Relaxed crystal structures

BeCN2 (Amm2), relaxed in r2SCAN+rVV10:
{"group": "Amm2", "cell": {"a": 2.463, "b": 6.497, "c": 4.551}, "sites": [["N", "2a", 0, 0, 0], ["C", "2b", 0.5, 0, 0.1607], ["N", "2b", 0.5, 0, 0.4437], ["Be", "2a", 0, 0, 0.6427]]}

BeBON (P-6m2), relaxed in r2SCAN+rVV10:
{"group": "P-6m2", "cell": {"a": 2.569, "c": 6.115}, "sites": [["B", "1a", 0, 0, 0], ["N", "1c", "1/3", "2/3", 0], ["O", "1b", 0, 0, 0.5], ["Be", "1d", "1/3", "2/3", 0.5]]}

Be2(NH3)B4N4F4 (P3), relaxed in r2SCAN+rVV10:
{"group": "P3", "cell": {"a": 4.994, "c": 8.372}, "sites": [["B", "1b", "1/3", "2/3", 0], ["B", "3d", 0.8335, 0.1667, 0.0022], ["N", "1c", "2/3", "1/3", 0.0031], ["N", "3d", 0.1665, 0.8332, -0.0006], ["Be", "1b", "1/3", "2/3", 0.4225], ["Be", "1c", "2/3", "1/3", 0.4156], ["F", "3d", 0.551, 0.5515, 0.3546], ["F", "1b", "1/3", "2/3", 0.603], ["N", "1c", "2/3", "1/3", 0.6214], ["H", "3d", 0.5534, 0.4408, 0.6649]]}

Be2(NH3)B4N4F4 (R3), relaxed in r2SCAN+rVV10:
{"group": "R3", "cell": {"a": 4.996, "c": 24.784}, "sites": [["B", "3a", 0, 0, 0], ["B", "9b", 0.4999, 0.4999, 0.0004], ["N", "3a", 0, 0, 0.3332], ["N", "9b", 0.8334, 0.1668, -0.0002], ["Be", "3a", 0, 0, 0.8087], ["Be", "3a", 0, 0, 0.4732], ["F", "9b", 0.451, 0.4505, 0.119], ["F", "3a", 0, 0, 0.8697], ["N", "3a", 0, 0, 0.5426], ["H", "9b", 0.4461, 0.5591, 0.2241]]}

Be2(NH3)B2N2F4 (P3), relaxed in r2SCAN+rVV10:
{"group": "P3", "cell": {"a": 4.994, "c": 13.477}, "sites": [["B", "1a", 0, 0, 0], ["B", "3d", 0.5, 0.5, 0.0001], ["N", "1b", "1/3", "2/3", 0.0004], ["N", "3d", 0.8333, 0.1667, 0], ["Be", "1c", "2/3", "1/3", 0.2631], ["Be", "1b", "1/3", "2/3", 0.2577], ["F", "3d", 0.4432, 0.4422, 0.2232], ["F", "1c", "2/3", "1/3", 0.377], ["N", "1b", "1/3", "2/3", 0.387], ["H", "3d", 0.4479, 0.5598, 0.4129], ["Be", "1b", "1/3", "2/3", 0.7368], ["Be", "1c", "2/3", "1/3", 0.7418], ["F", "3d", 0.5561, 0.5571, 0.7766], ["F", "1b", "1/3", "2/3", 0.6229], ["N", "1c", "2/3", "1/3", 0.6126], ["H", "3d", 0.5521, 0.4403, 0.5868]]}

Be2(NH3)B2N2F4 (P1), relaxed in r2SCAN+rVV10:
{"group": "P1", "cell": {"a": 4.994, "b": 4.994, "c": 13.127, "alpha": 96.39, "beta": 83.55, "gamma": 119.96}, "sites": [["B", "1a", 0, 0, 0], ["B", "1a", 0.5, 0.5, 0.0002], ["B", "1a", 0.5, 0.0001, 0.0001], ["B", "1a", -0.0001, 0.5, 0.0001], ["N", "1a", 0.3332, 0.6668, 0.0004], ["N", "1a", 0.8333, 0.1667, 0], ["N", "1a", 0.8333, 0.6666, 0], ["N", "1a", 0.3333, 0.1667, 0], ["Be", "1a", 0.6168, 0.3839, 0.2723], ["Be", "1a", 0.2843, 0.7162, 0.2672], ["F", "1a", 0.402, 0.4859, 0.2315], ["F", "1a", 0.5146, 0.0433, 0.231], ["F", "1a", 0.9572, 0.598, 0.2308], ["F", "1a", 0.5939, 0.4065, 0.3901], ["N", "1a", 0.253, 0.7464, 0.4012], ["H", "1a", 0.3579, 0.6475, 0.4327], ["H", "1a", 0.3532, 0.9753, 0.4254], ["H", "1a", 0.0237, 0.6395, 0.4253], ["Be", "1a", 0.3832, 0.6159, 0.7277], ["Be", "1a", 0.7157, 0.2835, 0.7326], ["F", "1a", 0.5979, 0.5136, 0.7684], ["F", "1a", 0.4856, 0.9565, 0.769], ["F", "1a", 0.0427, 0.4019, 0.7691], ["F", "1a", 0.4061, 0.5932, 0.6099], ["N", "1a", 0.747, 0.2533, 0.5987], ["H", "1a", 0.6421, 0.352, 0.5671], ["H", "1a", 0.6469, 0.0243, 0.5745], ["H", "1a", 0.9764, 0.3603, 0.5746]]}

Ca2BeH2F4 (I-42m), relaxed in r2SCAN+rVV10:
{"group": "I-42m", "cell": {"a": 4.066, "c": 14.15}, "sites": [["Ca", "4e", 0, 0, 0.3368], ["Be", "2a", 0, 0, 0], ["H", "4d", 0, 0.5, 0.25], ["F", "8i", 0.2119, 0.2119, 0.0665]]}

Be3H2F4 (C2), relaxed in r2SCAN+rVV10:
{"group": "C2", "cell": {"a": 8.308, "b": 4.16, "c": 4.944, "beta": 89.9}, "sites": [["Be", "2a", 0, 0.53, 0], ["Be", "4c", 0.2342, 0.2045, 0.3441], ["F", "4c", 0.0716, 0.3158, 0.2266], ["F", "4c", 0.8672, 0.7444, 0.1264], ["H", "4c", 0.2211, 0.8654, 0.4087]]}

Be2(NH3)B2N2F4 (R3), relaxed in r2SCAN+rVV10:
{"group": "R3", "cell": {"a": 4.995, "c": 39.733}, "sites": [["B", "3a", 0, 0, 0], ["B", "9b", 0.4999, 0.4999, 0.0003], ["N", "3a", 0, 0, 0.3332], ["N", "9b", 0.8335, 0.1668, -0.0002], ["Be", "3a", 0, 0, 0.755], ["Be", "3a", 0, 0, 0.4205], ["F", "9b", 0.4526, 0.4524, 0.0738], ["F", "3a", 0, 0, 0.7929], ["N", "3a", 0, 0, 0.4637], ["H", "9b", 0.4441, 0.5571, 0.1396], ["Be", "3a", 0, 0, 0.8805], ["Be", "3a", 0, 0, 0.5464], ["F", "9b", 0.4507, 0.4511, 0.1996], ["F", "3a", 0, 0, 0.9185], ["N", "3a", 0, 0, 0.5895], ["H", "9b", 0.4461, 0.5592, 0.2655]]}

Be2(NH3)B2N2F4 (P3), relaxed in r2SCAN+rVV10:
{"group": "P3", "cell": {"a": 4.994, "c": 26.504}, "sites": [["B", "1a", 0, 0, 0], ["B", "3d", 0.4999, 0.4999, 0], ["N", "1b", "1/3", "2/3", -0.0004], ["N", "3d", 0.8335, 0.1668, -0.0006], ["B", "1c", "2/3", "1/3", 0.8768], ["B", "3d", 0.1666, 0.8334, 0.8772], ["N", "1a", 0, 0, 0.8765], ["N", "3d", 0.5, 0.5, 0.8765], ["F", "3d", 0.4525, 0.4523, 0.1102], ["Be", "1c", "2/3", "1/3", 0.1319], ["Be", "1b", "1/3", "2/3", 0.13], ["F", "1c", "2/3", "1/3", 0.1887], ["N", "1b", "1/3", "2/3", 0.1949], ["H", "3d", 0.444, 0.5569, 0.2087], ["F", "3d", 0.4491, 0.4496, 0.2987], ["Be", "1c", "2/3", "1/3", 0.3199], ["Be", "1b", "1/3", "2/3", 0.3189], ["F", "1c", "2/3", "1/3", 0.3768], ["N", "1b", "1/3", "2/3", 0.3836], ["H", "3d", 0.4439, 0.5567, 0.3974], ["F", "3d", 0.4501, 0.4505, 0.4877], ["Be", "1c", "2/3", "1/3", 0.5091], ["Be", "1b", "1/3", "2/3", 0.5079], ["F", "1c", "2/3", "1/3", 0.566], ["N", "1b", "1/3", "2/3", 0.5726], ["H", "3d", 0.4441, 0.5569, 0.5864], ["F", "3d", 0.4495, 0.4498, 0.6764], ["Be", "1c", "2/3", "1/3", 0.6978], ["Be", "1b", "1/3", "2/3", 0.6966], ["F", "1c", "2/3", "1/3", 0.7547], ["N", "1b", "1/3", "2/3", 0.7612], ["H", "3d", 0.4463, 0.5594, 0.7752]]}
